Relaxed structures from a DFT study of an adlayer of iPr-dad on Co/Si-terminated CoSi2(110)

They can include metastable forms and reference structures, such as a clean host or a free molecule. Learned potentials proposed many of the starting structures, and made any amorphous part.

A slab (C8Co40H16N2Si80), relaxed in rev-vdW-DF2 with the first 72 atoms held:
146
Lattice="13.1029 0 0 -4.3676 12.3535 0 0 0 27.5" pbc="T T F"
Co 0 0 6
Co 6.551 0 6
Si 2.184 0.772 6
Si 8.735 0.772 6
Si 0 2.316 6
Si 6.551 2.316 6
Co 2.184 3.088 6
Co 8.735 3.088 6
Si 4.368 3.861 6
Si 10.919 3.861 6
Si 2.184 5.405 6
Si 8.735 5.405 6
Co -2.184 6.177 6
Co 4.368 6.177 6
Si 0 6.949 6
Si 6.551 6.949 6
Si -2.184 8.493 6
Si 4.368 8.493 6
Co 0 9.265 6
Co 6.552 9.265 6
Si 2.184 10.037 6
Si 8.735 10.037 6
Si 0 11.581 6
Si 6.551 11.581 6
Co 3.276 0 7.891
Co 9.827 0 7.891
Si 5.46 0.772 7.891
Si 12.011 0.772 7.891
Si 3.276 2.316 7.891
Si 9.827 2.316 7.891
Co -1.092 3.088 7.891
Co 5.459 3.088 7.891
Si 1.092 3.861 7.891
Si 7.643 3.861 7.891
Si -1.092 5.405 7.891
Si 5.46 5.405 7.891
Co 1.092 6.177 7.891
Co 7.643 6.177 7.891
Si 3.276 6.949 7.891
Si 9.827 6.949 7.891
Si 1.092 8.493 7.891
Si 7.643 8.493 7.891
Co -3.276 9.265 7.891
Co 3.276 9.265 7.891
Si -1.092 10.037 7.891
Si 5.46 10.037 7.891
Si -3.276 11.581 7.891
Si 3.276 11.581 7.891
Co 0 0 9.783
Co 6.551 0 9.783
Si 2.184 0.772 9.783
Si 8.735 0.772 9.783
Si 0 2.316 9.783
Si 6.551 2.316 9.783
Co 2.184 3.088 9.783
Co 8.735 3.088 9.783
Si 4.368 3.861 9.783
Si 10.919 3.861 9.783
Si 2.184 5.405 9.783
Si 8.735 5.405 9.783
Co -2.184 6.177 9.783
Co 4.368 6.177 9.783
Si 0 6.949 9.783
Si 6.551 6.949 9.783
Si -2.184 8.493 9.783
Si 4.368 8.493 9.783
Co 0 9.265 9.783
Co 6.552 9.265 9.783
Si 2.184 10.037 9.783
Si 8.735 10.037 9.783
Si 0 11.581 9.783
Si 6.551 11.581 9.783
Co 9.805 0.003 11.625
Co -1.043 3.094 11.612
Co 1.09 6.154 11.644
Co 7.634 6.195 11.624
Co 3.228 0.021 11.74
Si 5.45 0.757 11.692
Si 11.987 0.776 11.655
Si 3.294 2.337 11.705
Si 9.868 2.328 11.669
Co 5.496 3.082 11.669
Si 1.152 3.832 11.744
Si 7.701 3.908 11.668
Si -1.107 5.405 11.704
Si 5.458 5.414 11.703
Si 3.28 6.93 11.709
Si 9.837 6.923 11.71
Si 1.085 8.488 11.686
Si 7.614 8.498 11.71
Co 9.819 9.238 11.655
Co 3.26 9.267 11.656
Si -1.103 10.026 11.683
Si 5.457 10.031 11.703
Si -3.327 11.537 11.666
Si 3.263 11.598 11.704
Si 6.746 2.384 13.432
Si 1.973 0.774 13.487
Co 8.886 3.158 13.524
Si 2.17 5.396 13.544
Si 0 6.922 13.541
Si -2.167 8.475 13.539
Si 4.325 8.486 13.534
Co 0.007 9.255 13.533
Si 8.691 10.031 13.512
Co 8.617 12.33 13.502
Co 6.588 0.134 13.603
Si 8.829 0.815 13.583
Si -0.028 2.315 13.551
Co 2.288 3.083 13.648
Si 4.447 3.805 13.579
Si 11.096 3.818 13.598
Si 8.681 5.472 13.56
Co 4.371 6.149 13.585
Co 10.908 6.138 13.595
Si 6.574 6.903 13.57
Co 6.51 9.232 13.59
Si 2.178 10.134 13.554
Si 0.017 11.592 13.55
Si 6.447 11.562 13.566
N 5.576 2.8 14.842
C 4.15 0.544 15.021
N 2.855 1.273 14.988
C 5.494 1.298 14.981
H 6.202 4.601 15.635
H 6.111 1.025 15.849
H 8.095 2.977 15.95
H -0.203 12.292 15.945
C 6 3.597 16.053
H -3.745 12.242 16.105
H 0.334 2.375 16.229
H 1.76 3.441 16.243
C 2.245 1.311 16.375
H -2.195 11.473 16.526
H 3.947 4.086 16.588
C 1.341 2.508 16.651
C 7.288 3.093 16.695
C -2.831 12.352 16.714
H 3.119 1.414 17.038
C 4.865 3.708 17.061
H 7.156 2.133 17.219
H 7.625 3.832 17.436
H 4.652 2.734 17.527
H 1.234 2.626 17.741
H -3.126 12.344 17.774
H 5.15 4.407 17.86

A slab (C8Co40H16N2Si80), relaxed in rev-vdW-DF2 with the first 72 atoms held:
146
Lattice="13.1029 0 0 -4.3676 12.3535 0 0 0 27.5" pbc="T T F"
Co 0 0 6
Co 6.551 0 6
Si 2.184 0.772 6
Si 8.735 0.772 6
Si 0 2.316 6
Si 6.551 2.316 6
Co 2.184 3.088 6
Co 8.735 3.088 6
Si 4.368 3.861 6
Si 10.919 3.861 6
Si 2.184 5.405 6
Si 8.735 5.405 6
Co -2.184 6.177 6
Co 4.368 6.177 6
Si 0 6.949 6
Si 6.551 6.949 6
Si -2.184 8.493 6
Si 4.368 8.493 6
Co 0 9.265 6
Co 6.552 9.265 6
Si 2.184 10.037 6
Si 8.735 10.037 6
Si 0 11.581 6
Si 6.551 11.581 6
Co 3.276 0 7.891
Co 9.827 0 7.891
Si 5.46 0.772 7.891
Si 12.011 0.772 7.891
Si 3.276 2.316 7.891
Si 9.827 2.316 7.891
Co -1.092 3.088 7.891
Co 5.459 3.088 7.891
Si 1.092 3.861 7.891
Si 7.643 3.861 7.891
Si -1.092 5.405 7.891
Si 5.46 5.405 7.891
Co 1.092 6.177 7.891
Co 7.643 6.177 7.891
Si 3.276 6.949 7.891
Si 9.827 6.949 7.891
Si 1.092 8.493 7.891
Si 7.643 8.493 7.891
Co -3.276 9.265 7.891
Co 3.276 9.265 7.891
Si -1.092 10.037 7.891
Si 5.46 10.037 7.891
Si -3.276 11.581 7.891
Si 3.276 11.581 7.891
Co 0 0 9.783
Co 6.551 0 9.783
Si 2.184 0.772 9.783
Si 8.735 0.772 9.783
Si 0 2.316 9.783
Si 6.551 2.316 9.783
Co 2.184 3.088 9.783
Co 8.735 3.088 9.783
Si 4.368 3.861 9.783
Si 10.919 3.861 9.783
Si 2.184 5.405 9.783
Si 8.735 5.405 9.783
Co -2.184 6.177 9.783
Co 4.368 6.177 9.783
Si 0 6.949 9.783
Si 6.551 6.949 9.783
Si -2.184 8.493 9.783
Si 4.368 8.493 9.783
Co 0 9.265 9.783
Co 6.552 9.265 9.783
Si 2.184 10.037 9.783
Si 8.735 10.037 9.783
Si 0 11.581 9.783
Si 6.551 11.581 9.783
Co 5.446 3.089 11.625
Co 7.67 6.191 11.607
Co 3.28 9.27 11.637
Co 9.825 9.259 11.632
Co -1.097 12.341 11.615
Co 5.455 12.334 11.648
Si 5.464 0.758 11.704
Si 12.01 0.751 11.693
Si 3.288 2.297 11.653
Si 9.791 2.282 11.664
Si 1.108 3.86 11.702
Si 7.624 3.867 11.657
Si -1.099 5.433 11.741
Si 5.48 5.407 11.673
Co 1.095 6.179 11.691
Si 9.875 6.943 11.73
Si 3.303 6.96 11.697
Si 1.094 8.506 11.699
Si 7.632 8.502 11.705
Si -1.088 10.025 11.694
Si 5.478 10.017 11.707
Si -3.285 11.58 11.697
Si 3.255 11.589 11.705
Co 11.984 3.119 11.792
Si 0.132 2.203 13.434
Si 8.705 0.78 13.529
Co 2.275 3.028 13.504
Co 8.661 3.076 13.496
Si 2.299 5.383 13.472
Si 8.694 5.422 13.508
Co 4.467 6.188 13.532
Si 4.376 8.511 13.522
Si 2.202 10.025 13.531
Si 6.541 11.577 13.528
Si 2.231 0.704 13.59
Si 6.485 2.312 13.55
Si 4.441 3.857 13.604
Si 10.755 3.879 13.555
Si 6.655 6.923 13.575
Si 0.021 6.98 13.563
Si -2.2 8.514 13.559
Co -0.001 9.296 13.554
Co 6.567 9.256 13.597
Si 8.778 9.973 13.553
Si -0.054 11.613 13.554
Co 2.154 12.336 13.589
Co 8.735 12.299 13.582
Co -2.14 6.226 13.67
N 1.131 6.119 14.93
N 11.302 4.737 15.128
H 2.245 7.854 15.231
C 0.67 4.95 15.608
C -0.539 4.367 15.661
H 9.309 4.874 15.754
C 1.804 7.092 15.893
H 3.639 5.911 16.049
H 1.466 4.412 16.134
H -0.024 8.246 16.187
H 10.154 2.559 16.329
H -0.558 3.448 16.256
C 10.278 4.738 16.26
H 10.528 6.869 16.591
C 2.932 6.457 16.697
C 0.766 7.759 16.784
C 10.2 3.415 17.021
C 10.508 5.934 17.172
H 3.496 7.26 17.194
H 1.254 8.536 17.39
H 2.564 5.773 17.477
H 0.295 7.033 17.462
H 9.273 3.412 17.614
H 11.036 3.27 17.721
H -1.647 5.839 17.724
H 9.692 5.998 17.906

A slab (C8Co40H16N2Si80), relaxed in rev-vdW-DF2 with the first 72 atoms held:
146
Lattice="13.1029 0 0 -4.3676 12.3535 0 0 0 27.5" pbc="T T F"
Co 0 0 6
Co 6.551 0 6
Si 2.184 0.772 6
Si 8.735 0.772 6
Si 0 2.316 6
Si 6.551 2.316 6
Co 2.184 3.088 6
Co 8.735 3.088 6
Si 4.368 3.861 6
Si 10.919 3.861 6
Si 2.184 5.405 6
Si 8.735 5.405 6
Co -2.184 6.177 6
Co 4.368 6.177 6
Si 0 6.949 6
Si 6.551 6.949 6
Si -2.184 8.493 6
Si 4.368 8.493 6
Co 0 9.265 6
Co 6.552 9.265 6
Si 2.184 10.037 6
Si 8.735 10.037 6
Si 0 11.581 6
Si 6.551 11.581 6
Co 3.276 0 7.891
Co 9.827 0 7.891
Si 5.46 0.772 7.891
Si 12.011 0.772 7.891
Si 3.276 2.316 7.891
Si 9.827 2.316 7.891
Co -1.092 3.088 7.891
Co 5.459 3.088 7.891
Si 1.092 3.861 7.891
Si 7.643 3.861 7.891
Si -1.092 5.405 7.891
Si 5.46 5.405 7.891
Co 1.092 6.177 7.891
Co 7.643 6.177 7.891
Si 3.276 6.949 7.891
Si 9.827 6.949 7.891
Si 1.092 8.493 7.891
Si 7.643 8.493 7.891
Co -3.276 9.265 7.891
Co 3.276 9.265 7.891
Si -1.092 10.037 7.891
Si 5.46 10.037 7.891
Si -3.276 11.581 7.891
Si 3.276 11.581 7.891
Co 0 0 9.783
Co 6.551 0 9.783
Si 2.184 0.772 9.783
Si 8.735 0.772 9.783
Si 0 2.316 9.783
Si 6.551 2.316 9.783
Co 2.184 3.088 9.783
Co 8.735 3.088 9.783
Si 4.368 3.861 9.783
Si 10.919 3.861 9.783
Si 2.184 5.405 9.783
Si 8.735 5.405 9.783
Co -2.184 6.177 9.783
Co 4.368 6.177 9.783
Si 0 6.949 9.783
Si 6.551 6.949 9.783
Si -2.184 8.493 9.783
Si 4.368 8.493 9.783
Co 0 9.265 9.783
Co 6.552 9.265 9.783
Si 2.184 10.037 9.783
Si 8.735 10.037 9.783
Si 0 11.581 9.783
Si 6.551 11.581 9.783
Co 3.268 0.005 11.613
Co -1.08 3.095 11.634
Co 1.092 6.149 11.64
Co 7.654 6.196 11.628
Si 3.259 6.961 11.647
Co -3.271 9.27 11.622
Co 3.272 9.272 11.646
Co 9.821 0.006 11.651
Si 5.456 0.748 11.71
Si 12.02 0.763 11.692
Si 9.84 2.318 11.66
Si 1.127 3.825 11.745
Si 7.66 3.873 11.7
Si -1.103 5.419 11.705
Si 5.466 5.427 11.699
Si 9.847 6.951 11.707
Si 1.073 8.48 11.694
Si 7.638 8.516 11.705
Si -1.075 10.03 11.706
Si 5.475 10.038 11.697
Si -3.294 11.586 11.69
Si 3.274 11.585 11.674
Si 3.237 2.317 11.758
Co 5.457 3.08 11.764
Si 2.212 0.666 13.535
Si -0.065 2.309 13.519
Co 8.838 3.095 13.512
Si 4.279 3.954 13.496
Si 8.733 5.421 13.525
Co 4.314 6.271 13.497
Si 6.545 6.962 13.526
Si 4.395 8.547 13.539
Si 2.167 9.984 13.539
Si 6.542 11.613 13.54
Co 2.199 12.263 13.533
Si 8.718 0.783 13.562
Si 6.622 2.277 13.553
Si 10.977 3.887 13.555
Si 2.167 5.413 13.565
Co -2.163 6.202 13.59
Si 0.04 6.915 13.562
Si -2.235 8.529 13.553
Co -0.011 9.225 13.578
Co 6.574 9.305 13.58
Si 8.788 10.022 13.551
Si -0.044 11.572 13.554
Co 8.731 12.351 13.579
Co 2.127 3.022 13.727
N 6.048 2.632 15.177
C 4.902 3.531 15.285
N 2.584 2.836 15.647
H 5.228 4.503 15.728
H 0.822 1.815 16.013
H 7.83 1.98 15.994
C 3.763 3.051 16.124
H 0.375 4.261 16.143
H 6.149 0.227 16.433
C 6.841 2.286 16.381
C 1.5 2.451 16.604
H 7.493 4.336 16.724
C 0.742 3.711 17.021
C 6.267 1.077 17.125
H 3.933 2.932 17.201
C 7.073 3.49 17.291
H 2.602 0.786 17.484
H 5.284 1.286 17.574
H -0.122 3.437 17.644
H 1.396 4.379 17.603
C 1.972 1.631 17.802
H 6.148 3.827 17.786
H 6.95 0.773 17.933
H 7.788 3.22 18.082
H 1.087 1.22 18.308
H 2.521 2.229 18.546

A slab (C8Co40H16N2Si80), relaxed in rev-vdW-DF2 with the first 72 atoms held:
146
Lattice="13.1029 0 0 -4.3676 12.3535 0 0 0 27.5" pbc="T T F"
Co 0 0 6
Co 6.551 0 6
Si 2.184 0.772 6
Si 8.735 0.772 6
Si 0 2.316 6
Si 6.551 2.316 6
Co 2.184 3.088 6
Co 8.735 3.088 6
Si 4.368 3.861 6
Si 10.919 3.861 6
Si 2.184 5.405 6
Si 8.735 5.405 6
Co -2.184 6.177 6
Co 4.368 6.177 6
Si 0 6.949 6
Si 6.551 6.949 6
Si -2.184 8.493 6
Si 4.368 8.493 6
Co 0 9.265 6
Co 6.552 9.265 6
Si 2.184 10.037 6
Si 8.735 10.037 6
Si 0 11.581 6
Si 6.551 11.581 6
Co 3.276 0 7.891
Co 9.827 0 7.891
Si 5.46 0.772 7.891
Si 12.011 0.772 7.891
Si 3.276 2.316 7.891
Si 9.827 2.316 7.891
Co -1.092 3.088 7.891
Co 5.459 3.088 7.891
Si 1.092 3.861 7.891
Si 7.643 3.861 7.891
Si -1.092 5.405 7.891
Si 5.46 5.405 7.891
Co 1.092 6.177 7.891
Co 7.643 6.177 7.891
Si 3.276 6.949 7.891
Si 9.827 6.949 7.891
Si 1.092 8.493 7.891
Si 7.643 8.493 7.891
Co -3.276 9.265 7.891
Co 3.276 9.265 7.891
Si -1.092 10.037 7.891
Si 5.46 10.037 7.891
Si -3.276 11.581 7.891
Si 3.276 11.581 7.891
Co 0 0 9.783
Co 6.551 0 9.783
Si 2.184 0.772 9.783
Si 8.735 0.772 9.783
Si 0 2.316 9.783
Si 6.551 2.316 9.783
Co 2.184 3.088 9.783
Co 8.735 3.088 9.783
Si 4.368 3.861 9.783
Si 10.919 3.861 9.783
Si 2.184 5.405 9.783
Si 8.735 5.405 9.783
Co -2.184 6.177 9.783
Co 4.368 6.177 9.783
Si 0 6.949 9.783
Si 6.551 6.949 9.783
Si -2.184 8.493 9.783
Si 4.368 8.493 9.783
Co 0 9.265 9.783
Co 6.552 9.265 9.783
Si 2.184 10.037 9.783
Si 8.735 10.037 9.783
Si 0 11.581 9.783
Si 6.551 11.581 9.783
Co 3.302 0.009 11.64
Co 9.82 0.005 11.613
Co 5.456 3.074 11.633
Co 12.007 3.082 11.622
Co 1.078 6.16 11.63
Co 9.818 9.267 11.646
Si -1.109 10.05 11.647
Si 5.505 0.75 11.746
Si 12.024 0.759 11.706
Si 3.258 2.322 11.705
Si 9.816 2.332 11.69
Si 1.096 3.84 11.707
Si 7.654 3.854 11.692
Si -1.115 5.402 11.705
Si 5.463 5.39 11.658
Co 7.635 6.181 11.651
Si 3.27 6.93 11.7
Si 9.832 6.934 11.696
Si 1.073 8.48 11.699
Si 7.639 8.494 11.675
Si 5.481 10.049 11.71
Si -3.269 11.604 11.694
Co 3.283 9.271 11.764
Si 3.262 11.618 11.757
Si 8.846 0.78 13.534
Si 6.533 2.381 13.521
Si 2.17 5.398 13.522
Si 8.703 5.402 13.54
Co 4.398 6.074 13.51
Si -0.017 6.952 13.525
Si -2.226 8.45 13.539
Co -0.108 9.285 13.496
Co 6.639 9.28 13.535
Si 2.065 10.091 13.493
Si 8.776 10.071 13.538
Co 0.035 0.024 13.578
Si 2.23 0.744 13.563
Si -0.053 2.353 13.553
Co 2.165 3.059 13.59
Co 8.734 3.092 13.579
Si 4.361 3.793 13.558
Si 10.949 3.816 13.551
Co 10.888 6.142 13.58
Si 6.535 6.961 13.561
Si 4.425 8.437 13.553
Si -0.014 11.597 13.567
Si 6.545 11.626 13.556
Co 6.597 0.076 13.728
N 3.886 8.845 15.177
C 2.666 9.639 15.283
N 2.567 12.057 15.644
H 1.849 9.018 15.723
H 7.288 1.711 16.004
H 5.062 7.351 15.986
C 2.749 10.873 16.12
H 4.846 1.272 16.214
C 4.453 8.186 16.378
H 6.182 9.499 16.469
C 6.949 0.851 16.604
H 2.713 6.913 16.683
C 5.52 1.122 17.07
C 5.407 9.105 17.146
H 2.922 10.751 17.197
C 3.375 7.57 17.268
H 8.923 0.387 17.406
H 4.89 9.961 17.603
H 5.142 0.277 17.669
H 5.496 2.029 17.692
C 7.927 0.688 17.765
H 2.758 8.333 17.768
H 5.905 8.543 17.951
H 3.851 6.965 18.053
H 8.029 1.66 18.27
H 3.216 12.319 18.521

A slab (C8Co40H16N2Si80), relaxed in rev-vdW-DF2 with the first 72 atoms held:
146
Lattice="13.1029 0 0 -4.3676 12.3535 0 0 0 27.5" pbc="T T F"
Co 0 0 6
Co 6.551 0 6
Si 2.184 0.772 6
Si 8.735 0.772 6
Si 0 2.316 6
Si 6.551 2.316 6
Co 2.184 3.088 6
Co 8.735 3.088 6
Si 4.368 3.861 6
Si 10.919 3.861 6
Si 2.184 5.405 6
Si 8.735 5.405 6
Co -2.184 6.177 6
Co 4.368 6.177 6
Si 0 6.949 6
Si 6.551 6.949 6
Si -2.184 8.493 6
Si 4.368 8.493 6
Co 0 9.265 6
Co 6.552 9.265 6
Si 2.184 10.037 6
Si 8.735 10.037 6
Si 0 11.581 6
Si 6.551 11.581 6
Co 3.276 0 7.891
Co 9.827 0 7.891
Si 5.46 0.772 7.891
Si 12.011 0.772 7.891
Si 3.276 2.316 7.891
Si 9.827 2.316 7.891
Co -1.092 3.088 7.891
Co 5.459 3.088 7.891
Si 1.092 3.861 7.891
Si 7.643 3.861 7.891
Si -1.092 5.405 7.891
Si 5.46 5.405 7.891
Co 1.092 6.177 7.891
Co 7.643 6.177 7.891
Si 3.276 6.949 7.891
Si 9.827 6.949 7.891
Si 1.092 8.493 7.891
Si 7.643 8.493 7.891
Co -3.276 9.265 7.891
Co 3.276 9.265 7.891
Si -1.092 10.037 7.891
Si 5.46 10.037 7.891
Si -3.276 11.581 7.891
Si 3.276 11.581 7.891
Co 0 0 9.783
Co 6.551 0 9.783
Si 2.184 0.772 9.783
Si 8.735 0.772 9.783
Si 0 2.316 9.783
Si 6.551 2.316 9.783
Co 2.184 3.088 9.783
Co 8.735 3.088 9.783
Si 4.368 3.861 9.783
Si 10.919 3.861 9.783
Si 2.184 5.405 9.783
Si 8.735 5.405 9.783
Co -2.184 6.177 9.783
Co 4.368 6.177 9.783
Si 0 6.949 9.783
Si 6.551 6.949 9.783
Si -2.184 8.493 9.783
Si 4.368 8.493 9.783
Co 0 9.265 9.783
Co 6.552 9.265 9.783
Si 2.184 10.037 9.783
Si 8.735 10.037 9.783
Si 0 11.581 9.783
Si 6.551 11.581 9.783
Co 5.464 3.081 11.646
Co 12.006 3.083 11.622
Si 5.477 5.393 11.647
Co 1.081 6.158 11.629
Co 7.643 6.205 11.64
Co 9.815 9.257 11.633
Co 5.467 12.349 11.613
Si 5.461 0.769 11.674
Si 12.03 0.766 11.69
Si 3.26 2.316 11.696
Si 9.81 2.324 11.706
Si 1.097 3.838 11.705
Si 7.662 3.874 11.694
Si -1.112 5.402 11.707
Si 3.27 6.926 11.699
Si 9.839 6.934 11.705
Si 1.076 8.481 11.7
Si 7.608 8.529 11.746
Si -1.106 10.035 11.659
Si -3.286 11.59 11.692
Si 3.28 11.606 11.709
Co -1.086 12.347 11.652
Co 3.278 9.274 11.764
Si 5.498 10.037 11.757
Co 6.536 0.09 13.533
Si 2.192 0.741 13.54
Si 6.569 2.368 13.539
Si 4.34 3.806 13.539
Si 2.192 5.389 13.525
Co 4.423 6.081 13.496
Si 0.001 6.933 13.523
Si 4.457 8.398 13.493
Co -0.103 9.259 13.512
Si 8.802 10.041 13.521
Si 6.522 11.688 13.535
Co 0.003 0 13.579
Si 8.778 0.782 13.555
Si -0.053 2.33 13.551
Co 2.161 3.047 13.58
Co 8.747 3.13 13.578
Si 10.972 3.823 13.553
Si 8.694 5.44 13.562
Co 10.899 6.15 13.59
Si 6.57 6.941 13.567
Si -2.244 8.466 13.557
Si 2.114 10.076 13.553
Si 0.017 11.57 13.561
Co 6.607 9.332 13.727
N 2.685 9.715 15.176
C 3.83 8.815 15.283
N 6.145 9.519 15.643
H 3.503 7.841 15.721
H 0.902 10.365 15.993
H 7.932 10.5 16.004
C 4.969 9.293 16.122
H 8.302 8.05 16.23
C 1.888 10.054 16.381
H 2.587 12.11 16.451
C 7.225 9.907 16.605
H 1.23 8.004 16.706
C 7.939 8.643 17.082
C 2.464 11.255 17.136
H 4.801 9.405 17.201
C 1.65 8.844 17.281
H 6.148 11.633 17.389
H 3.443 11.04 17.588
H 7.258 8.017 17.68
H 8.803 8.915 17.706
H 2.572 8.501 17.776
C 6.751 10.789 17.758
H 1.778 11.556 17.944
H 0.933 9.111 18.071
H 7.636 11.201 18.264
H 6.173 10.238 18.515

A slab (C16Co40H32N4Si80), relaxed in rev-vdW-DF2 with the first 72 atoms held:
172
Lattice="13.1029 0 0 -4.3676 12.3535 0 0 0 27.5" pbc="T T F"
Co 0 0 6
Co 6.551 0 6
Si 2.184 0.772 6
Si 8.735 0.772 6
Si 0 2.316 6
Si 6.551 2.316 6
Co 2.184 3.088 6
Co 8.735 3.088 6
Si 4.368 3.861 6
Si 10.919 3.861 6
Si 2.184 5.405 6
Si 8.735 5.405 6
Co -2.184 6.177 6
Co 4.368 6.177 6
Si 0 6.949 6
Si 6.551 6.949 6
Si -2.184 8.493 6
Si 4.368 8.493 6
Co 0 9.265 6
Co 6.552 9.265 6
Si 2.184 10.037 6
Si 8.735 10.037 6
Si 0 11.581 6
Si 6.551 11.581 6
Co 3.276 0 7.891
Co 9.827 0 7.891
Si 5.46 0.772 7.891
Si 12.011 0.772 7.891
Si 3.276 2.316 7.891
Si 9.827 2.316 7.891
Co -1.092 3.088 7.891
Co 5.459 3.088 7.891
Si 1.092 3.861 7.891
Si 7.643 3.861 7.891
Si -1.092 5.405 7.891
Si 5.46 5.405 7.891
Co 1.092 6.177 7.891
Co 7.643 6.177 7.891
Si 3.276 6.949 7.891
Si 9.827 6.949 7.891
Si 1.092 8.493 7.891
Si 7.643 8.493 7.891
Co -3.276 9.265 7.891
Co 3.276 9.265 7.891
Si -1.092 10.037 7.891
Si 5.46 10.037 7.891
Si -3.276 11.581 7.891
Si 3.276 11.581 7.891
Co 0 0 9.783
Co 6.551 0 9.783
Si 2.184 0.772 9.783
Si 8.735 0.772 9.783
Si 0 2.316 9.783
Si 6.551 2.316 9.783
Co 2.184 3.088 9.783
Co 8.735 3.088 9.783
Si 4.368 3.861 9.783
Si 10.919 3.861 9.783
Si 2.184 5.405 9.783
Si 8.735 5.405 9.783
Co -2.184 6.177 9.783
Co 4.368 6.177 9.783
Si 0 6.949 9.783
Si 6.551 6.949 9.783
Si -2.184 8.493 9.783
Si 4.368 8.493 9.783
Co 0 9.265 9.783
Co 6.552 9.265 9.783
Si 2.184 10.037 9.783
Si 8.735 10.037 9.783
Si 0 11.581 9.783
Si 6.551 11.581 9.783
Co 9.801 0.033 11.599
Co -1.038 3.06 11.605
Si 5.489 5.398 11.638
Co 7.624 6.25 11.617
Co 9.829 9.198 11.619
Co 3.225 0.002 11.749
Si 11.994 0.746 11.669
Si 5.426 0.766 11.664
Si 3.307 2.319 11.681
Si 9.862 2.348 11.677
Co 5.516 3.08 11.664
Si 1.146 3.808 11.743
Si 7.704 3.962 11.652
Si -1.114 5.359 11.699
Co 1.073 6.142 11.662
Si 3.252 6.937 11.692
Si 9.835 6.895 11.708
Si 1.084 8.479 11.698
Si -1.12 10.023 11.651
Si -3.33 11.496 11.657
Si 3.275 11.636 11.722
Si 7.593 8.559 11.761
Co 3.257 9.298 11.77
Si 5.48 10.078 11.751
Co 6.558 0.275 13.547
Si 1.936 0.678 13.503
Si -0.038 2.198 13.534
Si 6.798 2.512 13.467
Co 8.941 3.341 13.523
Si 2.252 5.311 13.51
Co 4.435 6.107 13.461
Si -0.108 6.896 13.52
Si 4.466 8.422 13.481
Co -0.096 9.24 13.486
Co 8.591 12.177 13.528
Si 8.811 0.938 13.589
Co 2.271 2.977 13.616
Si 4.409 3.795 13.559
Si 8.552 5.595 13.646
Co 10.816 5.982 13.593
Si 6.571 6.99 13.593
Si -2.229 8.363 13.59
Si 8.888 9.9 13.564
Si 2.129 10.211 13.568
Si 0.041 11.594 13.584
Si 6.348 11.763 13.587
Si 11.203 3.706 13.659
Co 6.613 9.43 13.741
N 5.545 2.839 14.841
C 4.128 0.566 15.042
N 2.819 1.264 14.985
C 5.463 1.33 14.95
N 2.739 9.791 15.175
C 3.818 8.808 15.267
H 6.198 4.622 15.641
H 3.424 7.845 15.671
N 6.138 9.495 15.657
H 6.1 1.046 15.802
H 4.149 0 15.99
H 7.959 10.391 16.039
H 1.049 10.616 16
H 7.964 2.883 16.123
C 5.914 3.641 16.065
C 4.973 9.206 16.131
H 0.28 2.341 16.216
H 1.679 3.44 16.194
H -3.744 12.229 16.154
H 8.201 7.937 16.342
C 2.217 1.328 16.374
H 3.857 4.25 16.445
C 1.963 10.131 16.385
H 0.975 8.194 16.5
C 1.286 2.508 16.628
C 7.211 9.852 16.638
H -2.177 11.491 16.567
H 3.151 11.935 16.682
C 1.542 0.008 16.752
C 7.124 3.083 16.809
H 3.092 1.466 17.03
C 4.722 3.846 16.99
C 7.855 8.574 17.17
C 1.505 8.896 17.163
H 4.825 9.217 17.219
C 2.675 11.149 17.288
H 6.203 11.657 17.32
H 6.888 2.162 17.364
H 4.428 2.903 17.477
H 7.465 3.832 17.539
H 2.35 8.367 17.631
H 1.184 2.649 17.717
C 6.74 10.794 17.743
H 1.265 0.017 17.819
H 4.993 4.56 17.782
H 7.138 8 17.779
H 8.723 8.825 17.798
H 3.455 10.681 17.907
H 0.818 9.197 17.968
H 1.951 11.615 17.977
H 7.62 11.171 18.284
H 6.091 10.3 18.482
